Relaxed structures from a DFT study of F on O's site in a stack of monoclinic HfO2(001) between TiN(111) electrodes

They can include metastable forms and reference structures, such as a clean host or a free molecule. Learned potentials proposed many of the starting structures, and made any amorphous part.

A periodic cell (FHf72N60O143Ti80, net moment 0.4 μB), relaxed in r2SCAN:
356
Lattice="15.3412 0 0 0 10.3626 0 -0.6477 1.15 25.4566" pbc="T T T"
Ti 14.097 2.767 0.002
Ti 6.415 5.366 0
Ti 4.844 7.959 0.016
Ti 9.398 0.081 0.134
Ti 0.274 0.211 0.082
Ti 6.433 0.164 0.079
Ti 1.731 2.715 0.112
Ti 4.866 2.696 0.061
Ti 7.944 2.774 0.092
Ti 9.404 5.327 0.111
Ti 0.232 5.397 0.102
Ti 1.731 7.932 0.12
Ti 7.888 7.944 0.068
N 1.84 0.993 1.142
N 11.021 1.011 1.13
N 14.066 1.043 1.137
N 3.329 3.591 1.136
N 6.387 3.625 1.137
N 12.539 3.64 1.124
N 1.823 6.175 1.117
N 4.84 6.187 1.125
N 11.013 6.192 1.102
N 14.027 6.229 1.137
N 0.22 8.799 1.148
N 12.52 8.818 1.105
N 4.841 1 1.154
N 7.924 1.026 1.224
N 0.249 3.611 1.159
N 9.482 3.59 1.168
N 7.916 6.2 1.174
N 9.464 8.74 1.18
N 3.314 8.768 1.16
N 6.395 8.767 1.172
Ti 3.321 1.836 2.336
Ti 12.546 1.869 2.292
Ti 1.812 4.479 2.338
Ti 4.85 4.456 2.299
Ti 11.021 4.472 2.311
Ti 14.043 4.47 2.316
Ti 3.318 7.021 2.311
Ti 12.527 7.042 2.268
Ti 9.458 7.073 2.343
Ti 1.804 9.65 2.343
Ti 4.856 9.641 2.335
Ti 11.009 9.653 2.335
Ti 14.043 9.652 2.305
Ti 0.262 1.874 2.388
Ti 6.409 1.888 2.377
Ti 9.446 1.901 2.372
Ti 7.907 4.473 2.366
Ti 6.398 7.033 2.362
Ti 0.241 7.068 2.367
Ti 7.928 9.635 2.39
N 12.521 0.163 3.563
N 1.787 2.721 3.599
N 4.848 2.732 3.582
N 7.931 2.749 3.615
N 14.051 2.745 3.572
N 11.007 2.751 3.584
N 0.248 5.32 3.586
N 3.317 5.319 3.579
N 6.384 5.324 3.586
N 9.468 5.326 3.597
N 12.524 5.343 3.559
N 1.783 7.901 3.595
N 4.852 7.906 3.58
N 7.927 7.91 3.608
N 11 7.924 3.575
N 14.043 7.929 3.561
N 0.245 10.499 3.588
N 3.312 10.497 3.59
N 6.385 10.507 3.596
N 9.473 10.512 3.603
Ti 4.84 0.984 4.819
Ti 7.918 1.024 4.83
Ti 10.992 1.031 4.846
Ti 14.058 1.022 4.814
Ti 0.257 3.61 4.815
Ti 3.303 3.574 4.812
Ti 6.393 3.597 4.823
Ti 12.521 3.595 4.826
Ti 1.768 6.17 4.839
Ti 4.835 6.163 4.809
Ti 7.93 6.211 4.833
Ti 10.997 6.211 4.832
Ti 14.058 6.209 4.806
Ti 0.255 8.792 4.809
Ti 3.305 8.751 4.821
Ti 6.39 8.777 4.829
Ti 12.525 8.774 4.809
Ti 1.763 0.989 4.858
Ti 9.453 3.606 4.863
Ti 9.448 8.789 4.859
N 0.242 1.834 6.026
N 3.317 1.842 6.027
N 6.386 1.851 6.013
N 9.476 1.879 6.019
N 12.488 1.915 6.046
N 1.792 4.419 6.033
N 4.834 4.479 5.993
N 11.001 4.478 6.031
N 14.066 4.451 6.013
N 0.246 7.018 6.024
N 3.32 7.024 6.023
N 6.383 7.029 6.011
N 9.48 7.06 6.011
N 12.49 7.093 6.023
N 1.789 9.601 6.037
N 7.909 9.638 6.05
N 14.063 9.637 6.007
N 4.831 9.658 5.994
N 10.993 9.655 6.023
N 7.906 4.457 6.051
Ti 14.075 2.689 7.117
Ti 4.885 2.764 7.062
Ti 6.386 5.281 7.125
Ti 9.452 5.365 7.125
Ti 12.599 5.362 7.075
Ti 1.77 7.862 7.148
Ti 4.891 7.945 7.067
Ti 14.056 7.874 7.096
Ti 6.386 10.463 7.12
Ti 9.445 10.547 7.132
Ti 12.579 10.52 7.072
Ti 1.762 2.678 7.156
Ti 7.92 2.684 7.199
Ti 0.245 5.239 7.161
Ti 3.337 5.291 7.171
Ti 7.917 7.868 7.193
Ti 10.979 7.986 7.197
Ti 0.239 10.418 7.169
Ti 3.339 10.47 7.175
Ti 11.001 2.825 7.266
O 3.338 3.429 8.383
O 13.935 6.214 8.449
O 3.342 8.609 8.384
O 7.925 0.876 8.548
O 13.818 0.995 8.529
O 6.237 3.515 8.465
O 0.423 8.725 8.548
O 6.261 8.713 8.459
O 0.425 3.564 8.552
O 7.907 6.062 8.559
O 11.203 2.887 9.301
F 11.255 8.06 9.385
Hf 4.239 1.774 9.633
Hf 4.228 6.95 9.636
Hf 9.517 1.887 9.68
Hf 9.459 7.014 9.68
Hf 15.021 2.079 9.844
Hf 2.166 4.524 9.803
Hf 15.01 7.249 9.849
Hf 2.166 9.712 9.801
Hf 7.27 4.488 9.935
Hf 12.255 4.488 9.863
Hf 7.295 9.697 9.93
Hf 12.387 9.861 9.908
O 5.606 0.491 10.312
O 5.595 5.667 10.315
O 10.675 5.61 10.422
O 10.657 10.73 10.38
O 0.577 5.588 10.464
O 0.561 10.761 10.455
O 13.782 3.413 10.826
O 13.796 8.613 10.811
O 8.751 3.347 10.949
O 8.766 8.511 10.932
O 3.549 3.321 10.971
O 3.548 8.501 10.971
O 3.165 0.72 11.181
O 8.308 0.768 11.231
O 13.494 0.842 11.218
O 3.164 5.899 11.189
O 8.289 5.952 11.216
O 13.509 6.036 11.203
O 0.992 3.204 11.388
O 0.996 8.395 11.406
O 6.313 3.541 11.597
O 6.327 8.735 11.597
O 11.524 8.876 11.821
O 11.491 3.682 11.86
Hf 4.733 4.783 12.13
Hf 14.926 4.788 12.131
Hf 4.734 9.963 12.126
Hf 14.951 9.954 12.147
Hf 9.849 4.821 12.219
Hf 9.864 9.992 12.205
Hf 2.441 2.216 12.539
Hf 2.44 7.394 12.546
Hf 7.58 2.229 12.574
Hf 12.685 2.254 12.577
Hf 7.572 7.419 12.576
Hf 12.683 7.423 12.556
O 5.968 1.004 12.942
O 11.044 1.097 12.942
O 5.969 6.187 12.944
O 0.899 0.898 13
O 0.892 6.079 13.004
O 11.042 6.281 12.955
O 4.032 3.319 13.519
O 14.277 3.289 13.499
O 4.034 8.501 13.52
O 14.275 8.463 13.496
O 9.15 3.32 13.568
O 9.153 8.5 13.563
O 13.832 0.636 13.814
O 3.59 0.681 13.777
O 8.698 0.678 13.818
O 13.824 5.818 13.814
O 3.593 5.864 13.786
O 8.696 5.863 13.819
O 1.619 3.037 14.274
O 6.76 3.004 14.347
O 1.617 8.218 14.278
O 6.761 8.185 14.351
O 11.968 2.889 14.492
O 11.964 8.075 14.483
Hf 0.021 1.756 14.767
Hf 5.135 1.776 14.761
Hf 10.258 1.776 14.802
Hf 0.016 6.936 14.766
Hf 5.135 6.959 14.768
Hf 10.263 6.96 14.807
Hf 2.902 4.38 15.175
Hf 8.024 4.378 15.206
Hf 13.151 4.369 15.221
Hf 13.149 9.546 15.218
Hf 2.903 9.562 15.176
Hf 8.026 9.561 15.207
O 11.447 5.471 15.527
O 11.447 10.649 15.517
O 1.283 5.589 15.585
O 6.379 5.568 15.569
O 6.379 10.744 15.564
O 1.279 10.759 15.58
O 4.462 3.264 16.133
O 14.716 3.254 16.147
O 4.464 8.443 16.137
O 9.592 3.266 16.176
O 9.596 8.446 16.183
O 14.717 8.435 16.157
O 4.015 5.906 16.422
O 9.121 5.916 16.429
O 14.246 5.919 16.435
O 4.013 11.088 16.404
O 9.121 11.095 16.411
O 14.25 11.096 16.431
O 2.111 3.623 16.986
O 7.21 3.606 16.995
O 2.116 8.803 16.999
O 7.222 8.789 17.012
O 12.415 3.718 17.128
O 12.413 8.896 17.123
Hf 0.472 4.818 17.409
Hf 5.572 4.798 17.398
Hf 10.692 4.807 17.412
Hf 0.468 9.991 17.412
Hf 5.568 9.975 17.391
Hf 10.685 9.977 17.4
Hf 3.335 2.212 17.805
Hf 8.458 2.212 17.817
Hf 13.6 2.214 17.836
Hf 3.334 7.389 17.822
Hf 8.466 7.393 17.839
Hf 13.592 7.4 17.854
O 11.87 1.123 18.098
O 11.864 6.325 18.112
O 1.684 1.05 18.172
O 6.827 0.987 18.215
O 1.693 6.219 18.197
O 6.828 6.177 18.224
O -0.187 3.337 18.775
O 4.897 3.32 18.759
O 10.017 3.312 18.776
O -0.186 8.517 18.806
O 4.899 8.5 18.764
O 10.021 8.506 18.802
O 9.557 5.844 19.036
O 4.451 11.042 19.025
O 9.537 11.014 19.002
O 4.457 5.862 19.062
O 14.685 5.862 19.058
O 14.682 11.029 19.059
O 2.547 2.949 19.634
O 7.632 2.977 19.602
O 2.545 8.12 19.657
O 7.648 8.144 19.651
O 12.88 2.821 19.754
O 12.861 8.028 19.78
Hf 11.153 1.723 19.991
Hf 6.021 1.758 20.018
Hf 6.037 6.929 20.042
Hf 11.141 6.927 20.029
Hf 0.892 1.783 20.056
Hf 0.883 6.967 20.076
Hf 3.732 4.381 20.429
Hf 8.91 4.352 20.437
Hf 14.027 4.375 20.446
Hf 3.738 9.568 20.413
Hf 8.885 9.584 20.444
Hf 14.032 9.561 20.484
O 12.319 5.457 20.67
O 12.323 10.614 20.707
O 2.109 5.561 20.816
O 2.116 10.734 20.781
O 7.292 5.582 20.948
O 7.253 10.76 20.959
O 10.552 3.289 21.319
O 0.213 3.229 21.418
O 5.297 3.224 21.37
O 5.32 8.416 21.369
O 10.463 8.457 21.403
O 0.198 8.398 21.483
O 9.953 11.064 21.548
O 4.879 11.054 21.638
O 4.918 5.833 21.714
O -0.265 5.859 21.711
O 9.955 5.877 21.653
O -0.26 11.045 21.693
O 8.102 3.462 22.162
O 2.937 3.659 22.234
O 8.005 8.705 22.288
O 2.994 8.876 22.265
O 13.27 3.836 22.367
O 13.279 9.065 22.501
Hf 6.437 4.587 22.617
Hf 1.276 4.751 22.72
Hf 11.529 4.772 22.681
Hf 6.327 9.85 22.652
Hf 1.32 9.944 22.743
Hf 11.454 9.928 22.7
Hf 14.042 2.036 22.86
Hf 4.031 2.139 22.943
Hf 9.679 2.296 22.943
Hf 4.104 7.32 22.929
Hf 14.078 7.257 22.916
Hf 9.409 7.45 22.939
O 12.108 1.473 23.106
O 12.168 6.618 23.165
O 2.257 1.258 23.329
O 2.475 6.275 23.32
O 5.66 3.119 24.068
O 5.715 8.305 24.086
O -0.131 3.063 24.195
O 7.342 5.622 24.155
O 4.512 10.798 24.242
O 7.243 10.783 24.234
O 10.115 10.93 24.233
O 8.711 2.958 24.539
Ti 11.922 1.301 25.253
Ti 2.644 6.412 25.335
Ti 11.914 6.493 25.27
Ti 2.671 1.194 25.356
Ti 10.378 3.893 25.42
Ti 10.334 9.101 25.408
Ti 13.424 9.127 25.409

A periodic cell (FHf72N60O143Ti80, net moment 0.4 μB), relaxed in r2SCAN:
356
Lattice="15.3412 0 0 0 10.3626 0 -0.6477 1.15 25.4566" pbc="T T T"
Ti 14.113 2.767 -0.001
Ti 6.43 5.365 -0.002
Ti 4.861 7.955 0.016
Ti 9.412 0.077 0.135
Ti 0.29 0.208 0.077
Ti 6.448 0.164 0.075
Ti 1.75 2.712 0.109
Ti 4.886 2.692 0.059
Ti 7.955 2.772 0.092
Ti 9.418 5.326 0.113
Ti 0.25 5.395 0.098
Ti 1.748 7.929 0.116
Ti 7.906 7.944 0.068
N 1.858 0.989 1.138
N 11.037 1.01 1.129
N 14.083 1.044 1.132
N 3.345 3.588 1.133
N 6.405 3.625 1.14
N 12.556 3.64 1.123
N 1.841 6.174 1.113
N 4.86 6.185 1.126
N 11.029 6.191 1.105
N 14.045 6.229 1.136
N 0.239 8.798 1.145
N 12.536 8.816 1.105
N 4.859 0.996 1.153
N 7.94 1.024 1.226
N 0.267 3.61 1.156
N 9.497 3.589 1.168
N 7.932 6.2 1.177
N 9.48 8.737 1.183
N 3.332 8.766 1.16
N 6.412 8.765 1.172
Ti 3.341 1.834 2.332
Ti 12.562 1.87 2.292
Ti 1.831 4.478 2.336
Ti 4.865 4.451 2.297
Ti 11.039 4.472 2.312
Ti 14.062 4.471 2.308
Ti 3.338 7.021 2.308
Ti 12.545 7.042 2.274
Ti 9.477 7.072 2.348
Ti 1.821 9.648 2.341
Ti 4.877 9.64 2.338
Ti 11.025 9.651 2.335
Ti 14.062 9.652 2.3
Ti 0.283 1.872 2.38
Ti 6.422 1.886 2.375
Ti 9.464 1.902 2.374
Ti 7.923 4.474 2.372
Ti 6.419 7.033 2.368
Ti 0.259 7.071 2.365
Ti 7.944 9.633 2.394
N 12.544 0.161 3.558
N 1.811 2.719 3.593
N 4.868 2.731 3.581
N 7.944 2.741 3.61
N 14.074 2.745 3.563
N 11.024 2.753 3.578
N 0.274 5.321 3.577
N 3.339 5.321 3.579
N 6.396 5.323 3.583
N 9.485 5.326 3.599
N 12.544 5.346 3.559
N 1.803 7.901 3.593
N 4.873 7.906 3.581
N 7.949 7.914 3.61
N 11.018 7.923 3.581
N 14.062 7.929 3.562
N 0.269 10.498 3.583
N 3.333 10.497 3.587
N 6.405 10.507 3.598
N 9.492 10.51 3.604
Ti 4.858 0.986 4.823
Ti 7.943 1.017 4.83
Ti 11.016 1.026 4.845
Ti 14.083 1.021 4.801
Ti 0.275 3.613 4.81
Ti 3.329 3.572 4.81
Ti 6.425 3.605 4.83
Ti 9.467 3.598 4.843
Ti 12.542 3.599 4.811
Ti 1.789 6.171 4.837
Ti 4.856 6.169 4.806
Ti 7.946 6.215 4.84
Ti 11.001 6.209 4.841
Ti 14.094 6.196 4.803
Ti 0.27 8.794 4.811
Ti 3.326 8.755 4.821
Ti 6.412 8.781 4.837
Ti 12.55 8.784 4.806
Ti 1.794 0.986 4.852
Ti 9.468 8.784 4.861
N 0.274 1.835 6.023
N 3.342 1.843 6.027
N 6.407 1.854 6.021
N 9.488 1.865 6.013
N 12.518 1.918 6.025
N 1.814 4.421 6.023
N 7.902 4.44 6.025
N 14.112 4.446 5.978
N 4.853 4.482 5.996
N 0.271 7.015 6.022
N 3.338 7.026 6.024
N 6.402 7.038 6.014
N 12.515 7.099 6.019
N 1.812 9.602 6.029
N 14.085 9.639 6.005
N 4.85 9.66 5.998
N 11.025 9.677 6.001
N 11.015 4.48 6.06
N 9.516 7.063 6.056
N 7.942 9.633 6.062
Ti 12.685 5.344 7.048
Ti 1.798 2.693 7.146
Ti 14.1 2.699 7.088
Ti 4.905 2.772 7.074
Ti 6.381 5.291 7.117
Ti 9.363 5.303 7.091
Ti 1.787 7.873 7.141
Ti 4.909 7.941 7.066
Ti 14.081 7.877 7.114
Ti 6.408 10.468 7.11
Ti 12.615 10.535 7.068
Ti 7.939 2.692 7.203
Ti 11.003 2.787 7.226
Ti 0.267 5.234 7.162
Ti 3.339 5.292 7.178
Ti 7.953 7.851 7.194
Ti 11.049 8.074 7.24
Ti 0.26 10.418 7.156
Ti 3.351 10.471 7.181
Ti 9.492 10.53 7.157
F 11.015 6.141 8.212
O 13.956 1.055 8.428
O 3.361 3.437 8.393
O 13.988 6.16 8.429
O 3.365 8.597 8.387
O 6.3 3.575 8.454
O 6.285 8.721 8.464
O 7.94 0.89 8.562
O 0.419 3.522 8.551
O 8.109 6.162 8.609
O 0.422 8.705 8.559
O 11.174 2.963 9.224
Hf 4.185 1.779 9.63
Hf 4.229 6.954 9.638
Hf 9.546 1.895 9.675
Hf 2.143 4.537 9.795
Hf 9.734 7.278 9.793
Hf 12.094 9.503 9.784
Hf 2.16 9.696 9.791
Hf 15.005 2.039 9.872
Hf 12.282 4.472 9.931
Hf 7.346 4.6 9.915
Hf 14.946 7.279 9.879
Hf 7.2 9.758 9.938
O 5.63 5.719 10.324
O 5.579 0.551 10.362
O 0.556 5.607 10.451
O 10.712 5.628 10.486
O 0.576 10.741 10.461
O 10.711 10.781 10.452
O 13.787 3.431 10.824
O 8.742 3.363 10.908
O 8.615 8.559 10.9
O 13.668 8.612 10.87
O 3.523 3.324 10.973
O 3.511 8.502 10.98
O 3.132 0.72 11.189
O 8.317 0.781 11.246
O 13.591 0.906 11.245
O 3.16 5.901 11.18
O 13.497 6.015 11.203
O 8.321 5.965 11.3
O 0.976 3.215 11.401
O 0.936 8.362 11.389
O 11.152 8.415 11.41
O 6.318 3.577 11.578
O 6.25 8.748 11.608
O 11.444 3.577 11.782
Hf 4.727 4.778 12.117
Hf 14.936 4.775 12.135
Hf 14.922 9.965 12.141
Hf 9.835 4.811 12.225
Hf 4.687 9.977 12.153
Hf 9.801 9.978 12.185
Hf 2.422 2.22 12.545
Hf 2.414 7.391 12.541
Hf 12.632 7.386 12.526
Hf 12.674 2.204 12.567
Hf 7.538 2.256 12.553
Hf 7.517 7.418 12.551
O 0.882 0.901 13.008
O 11.104 0.93 12.988
O 5.949 1.011 12.952
O 0.881 6.069 13.008
O 5.939 6.179 12.96
O 11.095 6.156 13.038
O 4.02 3.325 13.519
O 9.127 3.291 13.547
O 14.243 3.283 13.493
O 14.213 8.448 13.482
O 3.999 8.504 13.532
O 9.111 8.477 13.521
O 13.822 0.631 13.836
O 3.571 0.688 13.788
O 8.694 0.655 13.806
O 13.796 5.829 13.804
O 3.564 5.871 13.785
O 8.698 5.853 13.854
O 1.596 3.048 14.271
O 6.741 3.011 14.342
O 1.577 8.234 14.259
O 11.832 8.217 14.311
O 11.905 2.919 14.447
O 6.733 8.18 14.356
Hf 0.007 1.754 14.771
Hf 5.121 1.78 14.769
Hf 10.237 1.754 14.796
Hf -0.009 6.939 14.76
Hf 10.235 6.95 14.801
Hf 5.112 6.953 14.775
Hf 2.884 4.386 15.173
Hf 8.008 4.372 15.209
Hf 13.117 4.361 15.208
Hf 7.998 9.549 15.198
Hf 13.115 9.541 15.2
Hf 2.879 9.558 15.179
O 11.471 5.54 15.579
O 1.266 5.598 15.585
O 6.365 5.568 15.578
O 6.367 10.748 15.569
O 11.461 10.699 15.57
O 1.267 10.766 15.588
O 4.445 3.266 16.136
O 14.688 3.258 16.137
O 4.443 8.443 16.142
O 14.684 8.438 16.14
O 9.577 3.26 16.165
O 9.57 8.446 16.167
O 3.999 5.904 16.424
O 9.111 5.909 16.445
O 14.231 5.915 16.431
O 3.999 11.086 16.406
O 9.105 11.088 16.409
O 14.234 11.089 16.438
O 2.089 3.618 16.978
O 7.194 3.6 16.998
O 2.087 8.789 16.988
O 7.204 8.785 17.013
O 12.375 3.682 17.096
O 12.351 8.825 17.061
Hf 0.456 4.818 17.404
Hf 5.559 4.799 17.402
Hf 10.678 4.81 17.42
Hf 0.45 9.992 17.413
Hf 5.554 9.975 17.395
Hf 10.666 9.976 17.401
Hf 3.319 2.213 17.804
Hf 8.446 2.21 17.818
Hf 13.582 2.211 17.834
Hf 3.319 7.389 17.823
Hf 8.45 7.393 17.841
Hf 13.573 7.393 17.85
O 11.88 1.08 18.13
O 1.675 1.042 18.174
O 6.818 0.984 18.219
O 1.684 6.211 18.199
O 6.818 6.174 18.231
O 11.872 6.287 18.151
O -0.204 3.333 18.766
O 4.885 3.319 18.761
O 10.005 3.306 18.775
O -0.207 8.512 18.794
O 4.886 8.499 18.767
O 10.006 8.5 18.799
O 9.548 5.844 19.046
O 4.44 11.043 19.023
O 9.524 11.012 19.004
O 4.446 5.864 19.063
O 14.674 5.86 19.058
O 14.673 11.028 19.064
O 2.533 2.956 19.627
O 7.622 2.977 19.604
O 2.528 8.128 19.649
O 12.855 2.84 19.74
O 7.635 8.146 19.653
O 12.833 8.054 19.76
Hf 11.143 1.719 19.995
Hf 6.011 1.758 20.02
Hf 6.027 6.929 20.047
Hf 11.13 6.926 20.038
Hf 0.884 1.782 20.055
Hf 0.874 6.964 20.073
Hf 8.902 4.35 20.442
Hf 3.724 4.381 20.429
Hf 14.018 4.375 20.447
Hf 3.73 9.568 20.413
Hf 8.87 9.585 20.45
Hf 14.023 9.561 20.485
O 12.327 5.479 20.699
O 12.329 10.633 20.731
O 2.106 5.567 20.82
O 2.112 10.739 20.785
O 7.288 5.584 20.952
O 7.244 10.765 20.966
O 10.549 3.293 21.32
O 0.204 3.23 21.412
O 5.293 3.229 21.372
O 5.314 8.421 21.372
O 10.452 8.461 21.407
O 0.19 8.399 21.475
O 9.946 11.066 21.549
O 4.869 11.058 21.632
O 4.914 5.835 21.713
O -0.266 5.858 21.711
O 9.95 5.878 21.661
O -0.261 11.044 21.696
O 8.1 3.462 22.168
O 2.927 3.653 22.229
O 7.993 8.71 22.293
O 2.984 8.87 22.26
O 13.264 3.832 22.368
O 13.273 9.059 22.498
Hf 6.434 4.592 22.622
Hf 1.272 4.753 22.721
Hf 11.528 4.777 22.687
Hf 1.318 9.947 22.743
Hf 6.312 9.86 22.664
Hf 11.452 9.929 22.702
Hf 14.042 2.035 22.862
Hf 4.033 2.145 22.944
Hf 9.683 2.298 22.946
Hf 4.103 7.323 22.93
Hf 14.08 7.254 22.916
Hf 9.395 7.453 22.942
O 12.108 1.473 23.115
O 12.173 6.618 23.18
O 2.268 1.252 23.335
O 2.48 6.269 23.324
O 5.677 3.114 24.067
O 5.723 8.3 24.088
O -0.117 3.062 24.189
O 7.358 5.625 24.153
O 4.541 10.79 24.226
O 7.261 10.782 24.236
O 10.123 10.927 24.236
O 8.724 2.957 24.545
Ti 11.936 1.299 25.253
Ti 2.662 6.41 25.336
Ti 11.929 6.493 25.275
Ti 2.689 1.192 25.359
Ti 10.392 3.891 25.422
Ti 10.348 9.098 25.409
Ti 13.438 9.125 25.41
